Relaxed point defects in ZnSe (F-43m)

Each is one defect in a periodic cell, named by the atoms that it adds and removes. Nearby atoms may have rearranged, and its site needn't be the most stable one. Unless it was free, the lattice is the bulk crystal's, which may come from another functional.

Cu in place of one Zn atom (CuSe64Zn63, charge -1), relaxed in r2SCAN+rVV10:
128
Lattice="-11.2811 0 11.2811 0 11.2811 11.2811 -11.2811 11.2811 0" pbc="T T T"
Zn -5.64 5.642 0.002
Zn -5.628 2.814 2.812
Se -4.231 4.231 4.232
Se -7.051 7.05 4.231
Se -9.873 9.871 4.217
Se -12.69 12.689 4.218
Zn -5.64 0.004 5.64
Zn -11.28 5.641 5.641
Zn -5.642 5.645 5.641
Zn -0.002 5.643 5.641
Zn -8.471 8.473 5.628
Zn -11.281 11.283 5.619
Zn -5.641 11.283 5.641
Zn -14.092 14.095 5.628
Se -12.691 9.869 7.047
Se -9.871 12.689 7.046
Se -7.05 4.23 7.051
Se -9.864 7.049 7.051
Se -4.23 7.05 7.051
Se -7.05 9.863 7.051
Se -15.511 12.697 7.051
Se -12.698 15.51 7.052
Zn -8.471 5.63 8.47
Zn -11.283 8.458 8.457
Zn -5.628 8.473 8.47
Zn -14.105 11.281 8.457
Zn -8.456 11.285 8.457
Zn -16.934 14.095 8.47
Zn -11.278 14.107 8.457
Zn -14.092 16.938 8.471
Se -9.872 4.216 9.872
Se -12.691 7.044 9.872
Se -7.05 7.049 9.865
Se -15.515 9.869 9.871
Se -9.869 9.868 9.87
Se -4.218 9.87 9.874
Se -18.345 12.688 9.871
Se -12.692 12.691 9.87
Se -7.045 12.689 9.873
Se -15.51 15.51 9.864
Se -9.871 15.514 9.872
Se -12.69 18.345 9.874
Cu -11.279 0.009 11.28
Zn -11.281 5.621 11.281
Zn -5.641 5.642 11.279
Zn -14.105 8.458 11.279
Zn -8.457 8.458 11.283
Zn -16.943 11.283 11.28
Zn -11.281 11.283 11.281
Zn -5.62 11.282 11.283
Zn -19.771 14.075 11.316
Zn -14.106 14.107 11.284
Zn -8.457 14.107 11.279
Zn -11.281 16.945 11.281
Zn -14.074 19.773 11.318
Se -12.69 4.218 12.691
Se -15.512 7.05 12.699
Se -9.871 7.044 12.691
Se -18.344 9.871 12.689
Se -12.693 9.868 12.693
Se -7.047 9.869 12.692
Se -21.178 12.665 12.665
Se -15.516 12.689 12.691
Se -9.869 12.691 12.693
Se -4.218 12.689 12.692
Se -18.328 15.513 12.684
Se -12.69 15.514 12.691
Se -7.051 15.51 12.699
Se -15.515 18.326 12.686
Se -9.871 18.344 12.689
Se -12.663 21.177 12.666
Zn -14.093 5.631 14.093
Zn -16.935 8.474 14.092
Zn -11.279 8.458 14.105
Zn -19.77 11.318 14.072
Zn -14.106 11.285 14.106
Zn -8.457 11.281 14.106
Zn -22.527 14.077 14.073
Zn -16.932 14.105 14.103
Zn -11.284 14.107 14.106
Zn -19.74 16.914 14.102
Zn -14.104 16.931 14.104
Zn -8.47 16.937 14.092
Zn -16.913 19.741 14.104
Zn -11.316 19.771 14.073
Zn -14.072 22.529 14.073
Se -12.698 7.05 15.513
Se -15.511 9.863 15.512
Se -9.871 9.869 15.516
Se -18.329 12.682 15.514
Se -12.69 12.688 15.517
Se -7.05 12.697 15.512
Se -21.159 15.514 15.516
Se -15.51 15.507 15.511
Se -9.863 15.509 15.511
Se -18.332 18.33 15.51
Se -12.685 18.325 15.516
Se -15.514 21.156 15.516
Zn -14.092 8.474 16.935
Zn -11.28 11.283 16.943
Zn -19.74 14.105 16.912
Zn -14.104 14.104 16.932
Zn -8.47 14.095 16.934
Zn -16.921 16.923 16.921
Zn -19.74 19.741 16.93
Zn -14.103 19.741 16.913
Se -12.689 9.871 18.346
Se -15.513 12.682 18.331
Se -9.87 12.689 18.345
Se -18.332 15.508 18.333
Se -12.683 15.512 18.329
Se -21.157 18.327 18.328
Se -15.509 18.329 18.333
Se -18.326 21.155 18.327
Zn -16.912 14.105 19.74
Zn -19.739 16.932 19.739
Zn -14.102 16.913 19.74
Zn -16.929 19.74 19.739
Zn -14.073 11.318 19.772
Zn -11.317 14.074 19.771
Zn -22.526 19.773 19.77
Zn -19.769 22.527 19.767
Se -12.664 12.663 21.18
Se -15.514 15.513 21.16
Se -18.326 18.326 21.158
Se -21.176 21.178 21.178
Zn -14.072 14.075 22.528
Zn -19.768 19.772 22.525

Cu in place of one Zn atom (CuSe64Zn63, atomic moments summing to 0.8 μB), relaxed in r2SCAN+rVV10:
128
Lattice="-11.2811 0 11.2811 0 11.2811 11.2811 -11.2811 11.2811 0" pbc="T T T"
Zn -5.641 5.646 0.003
Zn -5.631 2.817 2.813
Zn -8.459 5.639 2.821
Zn -11.279 8.464 2.814
Zn -5.649 8.468 2.819
Zn -14.059 11.279 2.782
Se -4.228 4.226 4.229
Se -7.05 7.045 4.231
Se -9.867 9.873 4.225
Se -12.678 12.689 4.219
Zn -5.64 0.005 5.639
Zn -2.814 2.818 5.632
Zn -11.277 5.645 5.639
Zn -5.642 5.639 5.64
Zn -14.096 8.467 5.639
Zn -8.461 8.468 5.634
Zn -2.823 8.467 5.644
Zn -11.275 11.281 5.634
Zn -5.641 11.283 5.641
Se -4.232 7.045 7.049
Se -9.867 7.052 7.049
Se -7.05 9.868 7.05
Se -9.868 12.691 7.047
Se -12.692 15.507 7.049
Se -7.053 4.225 7.052
Se -12.688 9.873 7.051
Se -15.51 12.69 7.052
Zn -5.651 2.817 8.467
Zn -14.105 5.648 8.457
Zn -8.466 5.642 8.462
Zn -2.822 5.64 8.459
Zn -16.923 8.468 8.465
Zn -11.28 8.463 8.46
Zn -5.636 8.467 8.46
Zn -0.003 8.469 8.465
Zn -14.099 11.283 8.462
Zn -8.458 11.285 8.458
Zn -11.279 14.102 8.458
Se -9.875 4.227 9.872
Se -12.693 7.052 9.869
Se -7.051 7.051 9.866
Se -15.511 9.873 9.874
Se -9.87 9.872 9.869
Se -4.224 9.872 9.866
Se -18.347 12.688 9.881
Se -12.69 12.692 9.871
Se -7.046 12.691 9.869
Se -15.514 15.506 9.87
Se -9.87 15.509 9.87
Se -12.693 18.324 9.868
Cu -11.272 0.014 11.286
Zn -8.482 2.822 11.303
Zn -11.283 5.643 11.28
Zn -5.64 5.647 11.276
Zn -14.103 8.463 11.282
Zn -8.462 8.463 11.278
Zn -2.809 8.472 11.28
Zn -16.931 11.282 11.285
Zn -11.282 11.283 11.28
Zn -5.633 11.281 11.276
Zn -14.104 14.102 11.282
Zn -8.459 14.102 11.278
Zn -11.281 16.925 11.28
Zn -8.47 19.749 11.281
Se -12.638 21.14 12.648
Se -12.688 4.228 12.691
Se -15.514 7.053 12.694
Se -9.871 7.051 12.691
Se -18.339 9.874 12.694
Se -12.693 9.872 12.692
Se -7.052 9.872 12.688
Se -21.168 12.673 12.682
Se -15.516 12.691 12.692
Se -9.872 12.692 12.69
Se -4.216 12.689 12.68
Se -18.33 15.518 12.691
Se -12.691 15.509 12.691
Se -7.048 15.505 12.692
Se -15.509 18.334 12.69
Se -9.869 18.322 12.693
Zn -14.1 5.643 14.097
Zn -8.458 5.649 14.103
Zn -11.285 8.463 14.1
Zn -5.639 8.469 14.096
Zn -19.753 11.311 14.093
Zn -14.106 11.285 14.102
Zn -8.464 11.283 14.098
Zn -22.537 14.107 14.089
Zn -16.926 14.106 14.103
Zn -11.284 14.102 14.102
Zn -14.101 16.925 14.099
Se -12.696 7.052 15.511
Se -15.514 9.868 15.51
Se -9.875 9.872 15.51
Se -18.326 12.692 15.517
Se -12.695 12.691 15.514
Se -7.051 12.69 15.509
Se -21.149 15.521 15.518
Se -15.512 15.515 15.509
Se -9.87 15.506 15.512
Se -18.327 18.341 15.515
Se -12.691 18.331 15.511
Se -15.495 21.158 15.497
Zn -11.286 5.648 16.922
Zn -8.466 8.468 16.921
Zn -11.288 11.281 16.927
Zn -19.739 14.107 16.919
Zn -14.107 14.106 16.923
Zn -8.468 14.099 16.928
Zn -16.922 16.926 16.921
Se -12.697 9.871 18.334
Se -15.515 12.691 18.328
Se -9.885 12.691 18.342
Se -18.332 15.516 18.332
Se -12.695 15.519 18.325
Se -21.151 18.334 18.332
Se -15.515 18.341 18.328
Se -18.346 21.158 18.346
Zn -16.919 14.106 19.738
Zn -19.743 16.926 19.742
Zn -14.089 11.311 19.752
Zn -8.503 11.28 19.775
Zn -11.312 14.105 19.756
Se -12.672 12.669 21.167
Se -15.514 15.517 21.15
Se -18.332 18.333 21.152
Se -21.2 21.14 21.196
Zn -14.081 14.103 22.535
